Relaxed structures from a DFT study of SiCl3CH3 adsorbed on Si-terminated IrSi(011) (axes b < a < c)

They can include metastable forms and reference structures, such as a clean host or a free molecule. Learned potentials proposed many of the starting structures, and made any amorphous part.

A slab (CCl3H3Ir48Si49), relaxed in rev-vdW-DF2 with the first 48 atoms held:
104
Lattice="13.176 0 0 -5.5698 11.9409 0 0 0 25" pbc="T T F"
Si 6.923 2.416 6
Si -0.296 2.818 6
Si 2.237 5.401 6
Si 8.194 5.803 6
Si -2.449 8.386 6
Si 3.507 8.788 6
Si 6.04 11.371 6
Si -1.179 11.774 6
Ir 0.398 0.6 6.788
Ir 4.62 2.107 6.788
Ir 8.888 3.585 6.788
Ir -0.066 5.092 6.788
Ir 4.201 6.571 6.788
Ir 8.423 8.078 6.788
Ir -0.485 9.556 6.788
Ir 3.737 11.063 6.788
Ir 6.696 0.194 7.05
Ir 10.963 1.672 7.05
Ir 2.009 3.179 7.05
Ir 6.277 4.657 7.05
Ir -2.677 6.164 7.05
Ir 1.59 7.643 7.05
Ir 5.812 9.15 7.05
Ir -3.096 10.628 7.05
Si 2.703 0.961 7.837
Si 8.66 1.364 7.837
Si 11.193 3.947 7.837
Si 3.973 4.349 7.837
Si 6.506 6.932 7.837
Si -0.713 7.334 7.837
Si 1.82 9.917 7.837
Si 7.777 10.319 7.837
Si 12.434 0.724 8.916
Si 5.215 1.126 8.916
Si 7.747 3.709 8.916
Si 0.528 4.111 8.916
Si 3.061 6.694 8.916
Si 9.018 7.096 8.916
Si -1.625 9.68 8.916
Si 4.331 10.082 8.916
Ir 10.131 0.415 9.704
Ir 1.222 1.894 9.704
Ir 5.444 3.401 9.704
Ir 9.712 4.879 9.704
Ir 0.758 6.386 9.704
Ir 5.025 7.864 9.704
Ir -3.929 9.371 9.704
Ir 0.339 10.849 9.704
Ir 7.525 1.505 9.912
Ir -1.375 2.979 9.912
Ir 2.839 4.491 9.913
Ir 7.114 5.963 9.912
Ir -1.848 7.474 9.913
Ir 2.428 8.95 9.913
Ir 6.641 10.46 9.913
Ir -2.256 11.936 9.906
Si 3.514 2.275 10.75
Si 9.506 2.655 10.748
Si 7.315 8.243 10.749
Si 0.134 8.624 10.748
Si 2.63 11.231 10.749
Si -4.551 11.61 10.733
Si -1.171 5.259 10.751
Si 4.821 5.639 10.751
Si 0.123 2.167 11.884
Si 6.153 2.522 11.884
Si 8.614 5.149 11.884
Si 1.467 5.502 11.885
Si 3.927 8.133 11.885
Si -3.217 8.482 11.883
Si -0.758 11.117 11.881
Si 5.264 11.471 11.882
Ir 6.861 0.307 12.599
Ir 10.994 1.869 12.596
Ir 2.177 3.29 12.602
Ir 6.309 4.858 12.602
Ir -2.509 6.276 12.603
Ir 1.622 7.841 12.598
Ir 5.977 9.261 12.603
Ir -3.067 10.827 12.57
Ir 4.215 1.364 12.813
Ir 8.389 2.905 12.813
Ir -0.472 4.352 12.818
Ir 3.702 5.89 12.814
Ir 8.018 7.339 12.814
Ir -0.985 8.874 12.813
Ir 3.328 10.322 12.816
Ir 7.503 11.856 12.799
Si 9.11 0.667 13.416
Si 1.88 1.069 13.409
Si 4.428 3.649 13.419
Si 10.369 4.062 13.42
Si -0.257 6.637 13.42
Si 5.68 7.051 13.425
Si 8.232 9.624 13.406
Si 0.993 10.034 13.42
H 11.967 0.068 15.306
C 6.291 11.912 16.401
Cl 8.55 9.608 16.486
Cl 1.762 0.9 16.641
H 5.543 11.134 16.615
H 11.514 0.934 16.803
Si -5.262 11.465 17.148
Cl 7.827 11.378 19.192

A slab (CCl3H3Ir48Si49), relaxed in rev-vdW-DF2 with the first 48 atoms held:
104
Lattice="13.176 0 0 -5.5698 11.9409 0 0 0 25" pbc="T T F"
Si 6.923 2.416 6
Si -0.296 2.818 6
Si 2.237 5.401 6
Si 8.194 5.803 6
Si -2.449 8.386 6
Si 3.507 8.788 6
Si 6.04 11.371 6
Si -1.179 11.774 6
Ir 0.398 0.6 6.788
Ir 4.62 2.107 6.788
Ir 8.888 3.585 6.788
Ir -0.066 5.092 6.788
Ir 4.201 6.571 6.788
Ir 8.423 8.078 6.788
Ir -0.485 9.556 6.788
Ir 3.737 11.063 6.788
Ir 6.696 0.194 7.05
Ir 10.963 1.672 7.05
Ir 2.009 3.179 7.05
Ir 6.277 4.657 7.05
Ir -2.677 6.164 7.05
Ir 1.59 7.643 7.05
Ir 5.812 9.15 7.05
Ir -3.096 10.628 7.05
Si 2.703 0.961 7.837
Si 8.66 1.364 7.837
Si 11.193 3.947 7.837
Si 3.973 4.349 7.837
Si 6.506 6.932 7.837
Si -0.713 7.334 7.837
Si 1.82 9.917 7.837
Si 7.777 10.319 7.837
Si 12.434 0.724 8.916
Si 5.215 1.126 8.916
Si 7.747 3.709 8.916
Si 0.528 4.111 8.916
Si 3.061 6.694 8.916
Si 9.018 7.096 8.916
Si -1.625 9.68 8.916
Si 4.331 10.082 8.916
Ir 10.131 0.415 9.704
Ir 1.222 1.894 9.704
Ir 5.444 3.401 9.704
Ir 9.712 4.879 9.704
Ir 0.758 6.386 9.704
Ir 5.025 7.864 9.704
Ir -3.929 9.371 9.704
Ir 0.339 10.849 9.704
Ir 7.525 1.505 9.912
Ir -1.377 2.978 9.914
Ir 2.84 4.493 9.91
Ir 7.115 5.964 9.911
Ir -1.847 7.476 9.912
Ir 2.428 8.948 9.913
Ir 6.641 10.46 9.912
Ir -2.26 11.931 9.91
Si 3.515 2.273 10.738
Si -1.173 5.261 10.746
Si 4.822 5.639 10.747
Si 0.135 8.624 10.75
Si 2.632 11.23 10.748
Si -4.554 11.609 10.749
Si 9.506 2.653 10.752
Si 7.317 8.245 10.75
Si 0.117 2.163 11.883
Si 6.157 2.521 11.884
Si 8.611 5.149 11.883
Si 1.464 5.505 11.881
Si 3.928 8.136 11.885
Si -3.221 8.489 11.884
Si -0.76 11.115 11.881
Si 5.27 11.476 11.885
Ir 6.861 0.307 12.595
Ir 10.993 1.872 12.605
Ir 2.174 3.289 12.584
Ir 6.306 4.858 12.598
Ir -2.512 6.277 12.598
Ir 1.622 7.841 12.603
Ir 5.979 9.264 12.601
Ir -3.066 10.827 12.596
Ir 4.213 1.366 12.799
Ir 8.387 2.905 12.818
Ir -0.476 4.353 12.813
Ir 3.698 5.888 12.811
Ir 8.017 7.338 12.814
Ir -0.984 8.875 12.814
Ir 3.33 10.324 12.813
Ir 7.506 11.862 12.816
Si 9.113 0.666 13.42
Si 1.882 1.079 13.411
Si 4.422 3.65 13.406
Si 10.366 4.066 13.421
Si -0.261 6.638 13.416
Si 5.679 7.047 13.42
Si 8.232 9.622 13.421
Si 0.995 10.035 13.419
H 1.421 4.267 15.334
C 1.416 4.363 16.433
Cl 4.498 3.414 16.531
Cl 2.001 1.198 16.595
H 1.745 5.378 16.704
H 0.391 4.202 16.8
Si 2.55 3.109 17.162
Cl 2.56 3.163 19.209

A slab (CCl3H3Ir48Si49), relaxed in rev-vdW-DF2 with the first 48 atoms held:
104
Lattice="13.176 0 0 -5.5698 11.9409 0 0 0 25" pbc="T T F"
Si 6.923 2.416 6
Si -0.296 2.818 6
Si 2.237 5.401 6
Si 8.194 5.803 6
Si -2.449 8.386 6
Si 3.507 8.788 6
Si 6.04 11.371 6
Si -1.179 11.774 6
Ir 0.398 0.6 6.788
Ir 4.62 2.107 6.788
Ir 8.888 3.585 6.788
Ir -0.066 5.092 6.788
Ir 4.201 6.571 6.788
Ir 8.423 8.078 6.788
Ir -0.485 9.556 6.788
Ir 3.737 11.063 6.788
Ir 6.696 0.194 7.05
Ir 10.963 1.672 7.05
Ir 2.009 3.179 7.05
Ir 6.277 4.657 7.05
Ir -2.677 6.164 7.05
Ir 1.59 7.643 7.05
Ir 5.812 9.15 7.05
Ir -3.096 10.628 7.05
Si 2.703 0.961 7.837
Si 8.66 1.364 7.837
Si 11.193 3.947 7.837
Si 3.973 4.349 7.837
Si 6.506 6.932 7.837
Si -0.713 7.334 7.837
Si 1.82 9.917 7.837
Si 7.777 10.319 7.837
Si 12.434 0.724 8.916
Si 5.215 1.126 8.916
Si 7.747 3.709 8.916
Si 0.528 4.111 8.916
Si 3.061 6.694 8.916
Si 9.018 7.096 8.916
Si -1.625 9.68 8.916
Si 4.331 10.082 8.916
Ir 10.131 0.415 9.704
Ir 1.222 1.894 9.704
Ir 5.444 3.401 9.704
Ir 9.712 4.879 9.704
Ir 0.758 6.386 9.704
Ir 5.025 7.864 9.704
Ir -3.929 9.371 9.704
Ir 0.339 10.849 9.704
Ir 7.526 1.506 9.913
Ir -1.375 2.978 9.912
Ir 2.84 4.491 9.914
Ir 7.114 5.963 9.914
Ir -1.849 7.473 9.909
Ir 2.426 8.949 9.914
Ir 6.642 10.462 9.91
Ir -2.257 11.935 9.909
Si 9.507 2.655 10.748
Si -1.17 5.259 10.747
Si 7.318 8.244 10.743
Si 2.63 11.231 10.748
Si -4.551 11.611 10.744
Si 3.515 2.275 10.751
Si 4.821 5.638 10.753
Si 0.129 8.625 10.755
Si 0.129 2.168 11.884
Si 6.155 2.525 11.885
Si 8.614 5.151 11.883
Si 1.472 5.507 11.883
Si 3.925 8.133 11.883
Si -3.213 8.491 11.882
Si -0.757 11.123 11.883
Si 5.268 11.475 11.881
Ir 6.865 0.311 12.6
Ir 10.998 1.872 12.595
Ir 2.178 3.294 12.604
Ir 6.312 4.862 12.608
Ir -2.507 6.279 12.597
Ir 1.622 7.845 12.605
Ir 5.98 9.261 12.587
Ir -3.065 10.834 12.586
Ir 4.217 1.37 12.815
Ir 8.392 2.907 12.816
Ir -0.469 4.354 12.814
Ir 3.705 5.893 12.819
Ir 8.022 7.344 12.813
Ir -0.981 8.881 12.824
Ir 3.334 10.325 12.812
Ir 7.503 11.861 12.807
Si 9.117 0.668 13.418
Si 1.879 1.077 13.422
Si 4.431 3.653 13.42
Si 10.373 4.063 13.414
Si -0.254 6.636 13.417
Si 5.684 7.056 13.425
Si 8.227 9.63 13.409
Si 1.002 10.04 13.418
H 9.261 6.696 15.428
Cl -1.763 9.138 16.288
C 9.295 6.723 16.53
Cl 8.141 9.726 16.472
H 10.089 6.043 16.875
H 8.329 6.383 16.93
Si -3.521 8.442 17.088
Cl -3.415 8.582 19.129

A slab (CCl3H3Ir48Si49), relaxed in rev-vdW-DF2 with the first 48 atoms held:
104
Lattice="13.176 0 0 -5.5698 11.9409 0 0 0 25" pbc="T T F"
Si 6.923 2.416 6
Si -0.296 2.818 6
Si 2.237 5.401 6
Si 8.194 5.803 6
Si -2.449 8.386 6
Si 3.507 8.788 6
Si 6.04 11.371 6
Si -1.179 11.774 6
Ir 0.398 0.6 6.788
Ir 4.62 2.107 6.788
Ir 8.888 3.585 6.788
Ir -0.066 5.092 6.788
Ir 4.201 6.571 6.788
Ir 8.423 8.078 6.788
Ir -0.485 9.556 6.788
Ir 3.737 11.063 6.788
Ir 6.696 0.194 7.05
Ir 10.963 1.672 7.05
Ir 2.009 3.179 7.05
Ir 6.277 4.657 7.05
Ir -2.677 6.164 7.05
Ir 1.59 7.643 7.05
Ir 5.812 9.15 7.05
Ir -3.096 10.628 7.05
Si 2.703 0.961 7.837
Si 8.66 1.364 7.837
Si 11.193 3.947 7.837
Si 3.973 4.349 7.837
Si 6.506 6.932 7.837
Si -0.713 7.334 7.837
Si 1.82 9.917 7.837
Si 7.777 10.319 7.837
Si 12.434 0.724 8.916
Si 5.215 1.126 8.916
Si 7.747 3.709 8.916
Si 0.528 4.111 8.916
Si 3.061 6.694 8.916
Si 9.018 7.096 8.916
Si -1.625 9.68 8.916
Si 4.331 10.082 8.916
Ir 10.131 0.415 9.704
Ir 1.222 1.894 9.704
Ir 5.444 3.401 9.704
Ir 9.712 4.879 9.704
Ir 0.758 6.386 9.704
Ir 5.025 7.864 9.704
Ir -3.929 9.371 9.704
Ir 0.339 10.849 9.704
Ir 7.525 1.505 9.913
Ir -1.377 2.975 9.909
Ir 2.84 4.491 9.913
Ir 7.114 5.964 9.912
Ir -1.847 7.475 9.912
Ir 2.428 8.95 9.912
Ir 6.642 10.461 9.913
Ir -2.259 11.934 9.912
Si 3.515 2.275 10.747
Si 9.505 2.655 10.748
Si 4.821 5.64 10.747
Si 7.317 8.246 10.749
Si 0.136 8.624 10.747
Si -4.553 11.611 10.749
Si -1.168 5.254 10.751
Si 2.631 11.231 10.751
Si 0.124 2.168 11.882
Si 6.156 2.519 11.882
Si 8.609 5.15 11.881
Si 1.468 5.508 11.883
Si 3.926 8.138 11.884
Si -3.223 8.491 11.881
Si -0.757 11.125 11.883
Si 5.27 11.478 11.884
Ir 6.863 0.309 12.605
Ir 10.995 1.878 12.595
Ir 2.178 3.295 12.595
Ir 6.307 4.86 12.597
Ir -2.512 6.277 12.589
Ir 1.62 7.846 12.601
Ir 5.98 9.266 12.601
Ir -3.064 10.83 12.597
Ir 4.214 1.369 12.814
Ir 8.388 2.906 12.815
Ir -0.468 4.361 12.824
Ir 3.702 5.892 12.815
Ir 8.017 7.34 12.814
Ir -0.989 8.879 12.807
Ir 3.333 10.328 12.816
Ir 7.506 11.865 12.816
Si 9.117 0.67 13.42
Si 1.879 1.082 13.418
Si 4.432 3.651 13.412
Si 10.363 4.071 13.417
Si -0.269 6.65 13.413
Si 5.682 7.053 13.419
Si 8.232 9.625 13.418
Si 0.994 10.035 13.421
H 2.395 5.484 15.389
Cl -0.16 3.36 16.18
C 2.378 5.337 16.482
Cl -0.549 6.652 16.515
H 3.011 4.473 16.733
Si 0.647 5.042 17.043
H 2.784 6.236 16.968
Cl 0.529 4.842 19.079

A slab (CCl3H3Ir48Si49), relaxed in rev-vdW-DF2 with the first 48 atoms held:
104
Lattice="13.176 0 0 -5.5698 11.9409 0 0 0 25" pbc="T T F"
Si 6.923 2.416 6
Si -0.296 2.818 6
Si 2.237 5.401 6
Si 8.194 5.803 6
Si -2.449 8.386 6
Si 3.507 8.788 6
Si 6.04 11.371 6
Si -1.179 11.774 6
Ir 0.398 0.6 6.788
Ir 4.62 2.107 6.788
Ir 8.888 3.585 6.788
Ir -0.066 5.092 6.788
Ir 4.201 6.571 6.788
Ir 8.423 8.078 6.788
Ir -0.485 9.556 6.788
Ir 3.737 11.063 6.788
Ir 6.696 0.194 7.05
Ir 10.963 1.672 7.05
Ir 2.009 3.179 7.05
Ir 6.277 4.657 7.05
Ir -2.677 6.164 7.05
Ir 1.59 7.643 7.05
Ir 5.812 9.15 7.05
Ir -3.096 10.628 7.05
Si 2.703 0.961 7.837
Si 8.66 1.364 7.837
Si 11.193 3.947 7.837
Si 3.973 4.349 7.837
Si 6.506 6.932 7.837
Si -0.713 7.334 7.837
Si 1.82 9.917 7.837
Si 7.777 10.319 7.837
Si 12.434 0.724 8.916
Si 5.215 1.126 8.916
Si 7.747 3.709 8.916
Si 0.528 4.111 8.916
Si 3.061 6.694 8.916
Si 9.018 7.096 8.916
Si -1.625 9.68 8.916
Si 4.331 10.082 8.916
Ir 10.131 0.415 9.704
Ir 1.222 1.894 9.704
Ir 5.444 3.401 9.704
Ir 9.712 4.879 9.704
Ir 0.758 6.386 9.704
Ir 5.025 7.864 9.704
Ir -3.929 9.371 9.704
Ir 0.339 10.849 9.704
Ir 7.527 1.508 9.91
Ir -1.375 2.979 9.911
Ir 2.839 4.491 9.912
Ir 7.114 5.963 9.913
Ir -1.848 7.475 9.912
Ir 2.426 8.946 9.91
Ir 6.642 10.461 9.912
Ir -2.26 11.934 9.914
Si 3.513 2.275 10.746
Si 9.509 2.654 10.747
Si 4.821 5.639 10.75
Si 7.318 8.245 10.748
Si 0.132 8.623 10.75
Si 2.632 11.229 10.737
Si -1.173 5.26 10.75
Si -4.553 11.609 10.752
Si 0.122 2.164 11.883
Si 6.15 2.52 11.881
Si 8.614 5.151 11.885
Si 1.465 5.505 11.884
Si 3.927 8.13 11.882
Si -3.22 8.491 11.885
Si -0.766 11.119 11.883
Si 5.274 11.477 11.883
Ir 6.86 0.304 12.583
Ir 10.993 1.874 12.597
Ir 2.175 3.292 12.598
Ir 6.309 4.856 12.604
Ir -2.51 6.279 12.602
Ir 1.621 7.843 12.598
Ir 5.978 9.263 12.595
Ir -3.066 10.828 12.604
Ir 4.211 1.368 12.813
Ir 8.385 2.904 12.811
Ir -0.473 4.354 12.814
Ir 3.702 5.891 12.814
Ir 8.017 7.339 12.814
Ir -0.983 8.877 12.816
Ir 3.33 10.322 12.799
Ir 7.504 11.861 12.818
Si 9.109 0.665 13.405
Si 1.876 1.081 13.421
Si 4.425 3.653 13.416
Si 10.366 4.062 13.42
Si -0.257 6.637 13.421
Si 5.682 7.05 13.419
Si 8.23 9.622 13.42
Si 0.998 10.036 13.411
H 6.167 1.35 15.319
C 6.171 1.462 16.417
Cl 9.216 0.402 16.519
Cl 1.07 10.219 16.61
H 6.541 2.466 16.672
H 5.143 1.346 16.791
Si 7.259 0.174 17.156
Cl 7.276 0.248 19.203
